Relaxed structures: CoSi on In2AsP(110)

The contact is strained to fit the semiconductor's face, in one or more orientations, and the learned potential PET-MAD chose the terminations. DFT then relaxed each cell, with the semiconductor's middle held.

A periodic cell with two interfaces (As12Co38In24P14Si34), relaxed in r2SCAN:
122
Lattice="4.2479 6.001 0 -4.2479 6.001 0 0.3143 4.5417 40.8264" pbc="T T T"
In 0 6.048 1.062
P -2.124 7.501 1.062
P 2.124 7.501 1.062
In 0 12.049 1.062
As 0 4.501 3.186
In -2.124 8.954 3.186
In 2.124 8.954 3.186
As 0 10.502 3.186
In 0 6.048 5.309
P -2.124 7.501 5.309
P 2.124 7.501 5.309
In 0 12.049 5.309
As 0.003 4.503 7.435
In -2.121 8.963 7.42
In 2.127 8.963 7.42
As 0.003 10.504 7.435
In -0.005 6.082 9.534
P -2.124 7.48 9.507
P 2.124 7.48 9.507
In -0.005 12.082 9.534
As 0.033 4.451 11.584
In -2.103 8.912 11.622
In 2.144 8.912 11.622
As 0.033 10.452 11.584
P -0.591 7.789 13.752
P 3.657 7.789 13.752
Si 0.251 4.469 13.994
Si 0.251 10.47 13.994
Co -2.779 8.489 14.231
Co 1.469 8.489 14.231
Co -1.823 4.812 14.927
Co -1.823 10.813 14.927
Co 0.245 6.389 15.146
Co 0.245 12.39 15.146
Co -0.624 8.724 15.736
Co 3.624 8.724 15.736
Si -1.937 6.887 15.779
Si 2.311 6.887 15.78
Si -2.728 9.369 16.387
Si 1.52 9.369 16.387
Si -0.61 4.873 16.791
Si -0.61 10.874 16.791
Co 1.472 5.493 17.42
Si 0.195 7.316 17.377
Co 1.472 11.494 17.42
Si 0.195 13.317 17.377
Co -1.881 7.859 18.034
Co 2.367 7.859 18.034
Co 0.24 3.381 18.316
Co 0.24 9.382 18.316
Co -0.644 5.743 18.954
Si -1.933 9.922 19
Si 2.315 9.922 18.999
Co -0.644 11.744 18.954
Si -2.737 6.372 19.583
Si 1.511 6.372 19.583
Si -0.616 7.872 19.971
Si 3.632 7.872 19.971
Si 0.193 4.316 20.559
Co -2.766 8.493 20.586
Co 1.482 8.493 20.586
Si 0.193 10.316 20.559
Co -1.885 10.862 21.221
Co 2.363 10.862 21.221
Co 0.239 6.386 21.503
Co 0.239 12.387 21.503
Co -0.642 8.752 22.14
Co 3.607 8.752 22.14
Si -1.932 6.932 22.183
Si 2.316 6.932 22.183
Si -2.737 9.374 22.764
Si 1.511 9.374 22.763
Si -0.618 4.872 23.148
Si -0.618 10.873 23.147
Si 0.188 7.326 23.747
Si 0.188 13.327 23.747
Co 1.476 5.503 23.758
Co 1.476 11.504 23.758
Co -1.882 7.874 24.428
Co 2.366 7.874 24.427
Co 0.247 3.389 24.679
Co 0.246 9.389 24.677
Co -0.659 5.767 25.277
Co -0.659 11.769 25.276
Si -1.935 9.924 25.413
Si 2.313 9.924 25.412
Si 1.48 6.387 25.931
Si 1.481 12.389 25.931
Si -0.665 7.904 26.458
Si 3.583 7.905 26.457
Si 0.178 4.332 26.846
Si 0.183 10.334 26.838
Co -2.793 8.474 27.026
Co 1.454 8.472 27.023
Co -1.863 10.944 27.518
Co 2.376 10.943 27.519
Co 0.223 6.381 27.85
Co 0.223 12.386 27.85
P -1.932 6.961 28.52
P 2.316 6.965 28.516
In 0.819 4.201 29.347
In 0.775 10.217 29.345
In -1.834 7.441 31.112
In 2.414 7.448 31.106
As 0.293 8.955 31.489
As 0.295 14.956 31.49
P -1.783 12.077 33.34
P 2.465 12.072 33.344
In 0.344 4.652 33.463
In 0.341 10.653 33.463
In -1.81 7.495 35.517
In 2.438 7.495 35.517
As 0.314 9.043 35.517
As 0.314 15.044 35.517
In 0.314 4.589 37.641
In 0.314 10.59 37.641
P -1.81 12.043 37.641
P 2.438 12.043 37.641
In -1.81 7.495 39.765
In 2.438 7.495 39.765
As 0.314 9.043 39.765
As 0.314 15.044 39.765

A periodic cell with two interfaces (As18Co48In40P21Si46), relaxed in r2SCAN:
173
Lattice="0 6.001 0 -12.7437 0 0 -2.7067 -0.5363 41.1898" pbc="T T T"
In -12.744 0.047 1.062
In -8.496 0.047 1.062
In -4.248 0.047 1.062
P -10.62 1.5 1.062
P -6.372 1.5 1.062
P -2.124 1.5 1.062
In -10.62 2.953 3.186
In -6.372 2.953 3.186
In -2.124 2.953 3.186
As -12.744 4.501 3.186
As -8.496 4.501 3.186
As -4.248 4.501 3.186
In -12.744 0.047 5.309
In -8.496 0.047 5.309
In -4.248 0.047 5.309
P -10.62 1.5 5.309
P -6.372 1.5 5.309
P -2.124 1.5 5.309
In -10.635 2.965 7.422
In -6.339 2.968 7.407
As -8.483 4.467 7.381
As -4.207 4.508 7.437
In -2.087 2.939 7.479
As -12.743 4.527 7.46
In -8.503 0.02 9.478
In -4.178 0.111 9.528
P -10.591 1.497 9.504
P -6.358 1.483 9.486
In -12.693 0.037 9.632
P -2.054 1.532 9.674
In -6.398 3.136 11.44
As -4.151 4.485 11.592
As -12.561 4.316 11.669
As -8.495 4.649 11.688
In -10.369 2.698 11.794
In -2.066 2.876 11.941
In -8.725 0.775 13.333
In -4.43 -0.06 13.71
P -6.028 1.906 13.676
In -12.104 5.266 14.037
P -12.284 1.806 14.065
P -1.73 1.65 14.342
Co -2.724 0.15 15.595
Si -6.937 1.055 15.614
Co -5.807 3.11 15.601
Co -12.089 3.205 15.646
Si -3.683 4.059 15.642
Co -9.054 0.127 15.734
Si -9.924 4.066 15.693
Co -2.038 2.607 16.335
Si -7.366 4.664 16.277
Si -13.729 4.771 16.346
Si -10.54 1.694 16.404
Si -4.192 1.704 16.41
Co -5.235 5.593 16.476
Co -8.371 2.577 16.576
Co -11.514 5.535 16.574
Si -1.874 0.778 17.698
Co -2.913 4.695 17.732
Co -12.43 1.687 17.791
Co -6.094 1.67 17.779
Si -5.154 3.756 17.802
Co -9.237 4.672 17.842
Si -8.322 0.737 17.857
Si -11.47 3.74 17.856
Si -4.528 0.208 18.622
Co -3.504 2.353 18.649
Si -1.33 3.194 18.555
Si -10.894 0.214 18.663
Co -9.882 2.339 18.732
Si -7.699 3.203 18.666
Co -6.702 5.344 18.701
Co -13.077 5.35 18.652
Co -2.587 0.228 19.906
Co -8.963 0.217 19.997
Si -13.109 1.155 20.003
Si -6.716 1.152 20.037
Co -12.169 3.222 19.963
Co -5.77 3.219 19.97
Si -3.534 4.159 20.002
Si -9.911 4.154 20.052
Si -4.111 1.716 20.83
Si -13.7 4.714 20.81
Si -10.498 1.71 20.856
Co -8.308 2.586 20.902
Co -1.954 2.583 20.863
Si -7.295 4.713 20.857
Co -11.518 5.585 20.885
Co -5.117 5.586 20.886
Co -12.437 1.694 22.147
Si -8.277 0.772 22.224
Si -1.935 0.766 22.208
Co -6.034 1.704 22.168
Si -11.487 3.763 22.207
Si -5.094 3.767 22.231
Co -9.231 4.703 22.169
Co -2.86 4.702 22.152
Si -10.899 0.207 23.027
Si -14.083 3.2 23.025
Si -7.689 3.207 23.046
Si -4.522 0.211 23.051
Co -9.882 2.337 23.062
Co -3.501 2.328 23.105
Co -13.078 5.33 23.056
Co -6.686 5.347 23.078
Co -8.97 0.236 24.335
Co -12.144 3.206 24.333
Co -2.636 0.218 24.364
Si -13.111 1.134 24.405
Co -5.775 3.234 24.373
Si -3.562 4.143 24.446
Si -9.906 4.159 24.393
Si -6.691 1.159 24.46
Si -10.489 1.73 25.211
Si -13.65 4.711 25.212
Si -7.306 4.727 25.191
Co -8.335 2.602 25.275
Co -1.921 2.554 25.256
Co -11.51 5.573 25.254
Co -5.104 5.621 25.304
Si -4.09 1.723 25.363
Co -12.38 1.675 26.54
Co -9.239 4.731 26.507
Co -2.731 4.706 26.474
Si -8.332 0.807 26.636
Co -6.019 1.804 26.621
Si -11.45 3.733 26.617
Si -1.991 0.784 26.726
Si -5.008 3.904 26.809
Si -10.789 0.267 27.339
Si -13.9 3.196 27.345
Co -6.737 5.36 27.299
Si -7.631 3.288 27.408
Co -12.989 5.277 27.471
Co -9.769 2.38 27.606
Co -3.319 2.486 27.551
P -5.638 0.789 28.429
In -2.665 4.798 29.068
In -10.989 4.303 29.223
In -12.922 1.042 29.27
P -3.744 1.232 29.306
P -9.734 1.157 29.516
In -7.734 5.48 29.606
In -4.682 2.374 31.514
As -6.966 3.85 31.539
As -2.625 4.011 31.594
In -13.297 2.406 31.692
In -9.15 2.35 31.769
As -11.195 3.971 31.789
P -4.847 0.974 33.696
In -6.906 5.413 33.696
In -2.726 5.527 33.749
In -11.2 -0.404 33.831
P -9.015 0.89 33.824
P -13.345 0.961 33.793
In -13.327 2.417 35.881
In -9.079 2.417 35.881
In -4.831 2.417 35.881
As -11.203 3.965 35.881
As -6.955 3.965 35.881
As -2.707 3.965 35.881
In -11.203 -0.489 38.004
In -6.955 -0.489 38.004
In -2.707 -0.489 38.004
P -13.327 0.964 38.004
P -9.079 0.964 38.004
P -4.831 0.964 38.004
In -13.327 2.417 40.128
In -9.079 2.417 40.128
In -4.831 2.417 40.128
As -11.203 3.965 40.128
As -6.955 3.965 40.128
As -2.707 3.965 40.128

A periodic cell with two interfaces (As18Co56In39P23Si50), relaxed in r2SCAN:
186
Lattice="4.2479 6.001 0 -8.4958 6.001 0 -0.127 -2.9776 41.9996" pbc="T T T"
In 0 0.047 1.062
P -2.124 1.5 1.062
In -4.248 6.048 1.062
In 0 6.048 1.062
P -6.372 7.501 1.062
P -2.124 7.501 1.062
In -2.124 2.953 3.186
In 2.124 2.953 3.186
As -4.248 4.501 3.186
As 0 4.501 3.186
In -2.124 8.954 3.186
As -4.248 10.502 3.186
In 0 0.047 5.309
P -2.124 1.5 5.309
In -4.248 6.048 5.309
In 0 6.048 5.309
P -6.372 7.501 5.309
P -2.124 7.501 5.309
In -2.122 2.95 7.425
As -4.27 4.479 7.393
As 0.007 4.481 7.414
In -2.148 8.95 7.415
As -4.257 10.495 7.444
In 2.118 2.921 7.483
P -2.079 1.443 9.509
In -4.347 6.086 9.45
In 0.002 6.057 9.492
P -2.171 7.418 9.481
In 0.054 0.016 9.576
P -6.408 7.583 9.724
As -4.293 4.23 11.285
In -2.037 2.94 11.568
In -2.229 8.761 11.639
As -0.081 4.667 11.692
As -4.272 10.44 11.713
In 1.963 3.021 12.013
In -4.499 5.371 13.523
P -2.409 1.777 13.854
In -7.492 5.303 13.955
In -0.148 5.843 14.069
P -1.836 8.005 14.151
P 1.59 2.315 14.66
Co -4.096 2.447 15.121
Si -1.545 0.205 15.23
Si -4.341 8.39 15.239
Co -3.01 6.457 15.345
Co -5.648 6.647 15.282
P -2.936 4.268 15.402
Co 1.482 4.348 15.39
Co -1.754 2.384 15.933
Co -4.52 10.418 15.975
Co 0.459 0.979 16.063
Co -1.039 4.901 16.244
Co -2.349 8.891 16.156
Si 0.212 3.15 16.802
Co -4.586 4.632 16.825
Si -6.776 5.162 16.752
Co 0.951 6.526 16.824
Si -1.203 7.112 16.789
Co 2.401 2.535 16.89
Si -3.422 2.704 17.432
Si -4.706 6.754 17.403
Si 2.281 4.721 17.467
Si -1.248 1.204 17.804
Si -2.655 5.292 17.822
Si -4.043 9.236 17.82
Si -5.74 3.309 18.347
Co 0.07 -0.519 18.396
Si 1.355 1.275 18.407
Co -1.384 3.444 18.421
Si -0.092 5.275 18.414
Co -2.767 7.482 18.455
Co 1.156 3.416 19.084
Co -5.908 5.421 19.07
Co -0.265 7.422 19.078
Co -3.778 3.943 19.339
Co 1.884 5.93 19.368
Co -5.175 7.935 19.363
Co -0.418 1.537 19.976
Si -2.572 2.161 20.015
Si 3.099 4.161 20.022
Co -1.834 5.549 20
Si -3.98 6.163 20.032
Co -3.249 9.562 19.984
Si -0.535 3.722 20.602
Si -7.602 5.737 20.6
Si -1.94 7.74 20.615
Si 1.598 2.229 21
Si -5.479 4.234 20.991
Si 0.18 6.231 21.001
Si -1.491 0.284 21.583
Co -4.197 2.465 21.606
Si -2.909 4.288 21.58
Co 1.465 4.459 21.618
Co -5.609 6.47 21.61
Si -4.321 8.293 21.585
Co -1.666 2.421 22.247
Co 3.997 4.429 22.253
Co -3.08 6.43 22.263
Co 0.476 0.933 22.533
Co -0.937 4.927 22.531
Co -2.356 8.941 22.532
Co 2.423 2.551 23.176
Si 0.273 3.152 23.206
Co -4.656 4.556 23.155
Si -6.807 5.168 23.196
Co 1.005 6.545 23.167
Si -1.147 7.166 23.198
Si -3.345 2.737 23.767
Si 2.307 4.728 23.8
Si -4.767 6.738 23.792
Si -1.231 1.229 24.189
Si -2.637 5.238 24.184
Si -4.067 9.235 24.182
Co 0.054 -0.524 24.795
Si 1.344 1.301 24.78
Si -5.741 3.299 24.755
Co -1.342 3.46 24.799
Si -0.058 5.277 24.753
Co -2.774 7.475 24.822
Co -4.498 1.441 25.371
Co -5.902 5.44 25.402
Co 1.181 3.418 25.465
Co -2.341 -0.092 25.737
Co -3.766 3.93 25.663
Co -5.176 7.938 25.721
Co -7.499 3.579 26.337
Co -0.442 1.572 26.4
Si -2.553 2.159 26.36
Co -1.828 5.531 26.355
Si -3.971 6.145 26.441
Si 3.096 4.178 26.488
Si 0.914 -0.255 26.907
Si -0.478 3.706 27.02
Si -1.903 7.733 27.028
Si 0.168 6.22 27.203
Si -5.407 4.276 27.349
Si 1.626 2.303 27.51
Co -4.133 2.46 27.878
Si -4.257 8.239 27.883
Si -2.868 4.242 27.989
Co -5.605 6.451 28
Co 1.53 4.542 28.145
Si -1.444 0.412 28.194
Co -3.001 6.415 28.578
Co -0.253 -1.642 28.686
Co 0.58 0.81 28.746
Co -6.582 3.139 28.79
Co -0.904 4.972 28.794
P -3.484 0.656 29.311
P -6.715 5.217 29.592
In -0.075 2.952 30.077
P 2.432 4.063 30.194
P -2.567 5.05 30.309
In -4.521 3.128 30.372
In -3.88 8.114 30.499
In -2.179 -0.13 32.146
In -6.573 5.886 32.205
As -0.14 1.556 32.34
As -4.281 1.531 32.491
In -2.143 5.989 32.676
As -4.424 7.311 32.823
In -0.056 3.03 34.54
P -6.517 4.553 34.495
P 1.978 4.607 34.49
In -4.393 3.082 34.583
P -2.203 4.432 34.66
In -4.417 9.185 34.653
In -2.251 -0.025 36.69
As -4.375 1.523 36.69
As -0.127 1.523 36.69
In -6.499 5.976 36.69
In -2.251 5.976 36.69
As -4.375 7.524 36.69
In -4.375 3.07 38.814
In -0.127 3.07 38.814
P -6.499 4.524 38.814
P -2.251 4.524 38.814
P 1.997 4.524 38.814
In -4.375 9.072 38.814
In -2.251 -0.025 40.938
As -4.375 1.523 40.938
As -0.127 1.523 40.938
In -6.499 5.976 40.938
In -2.251 5.976 40.938
As -4.375 7.524 40.938
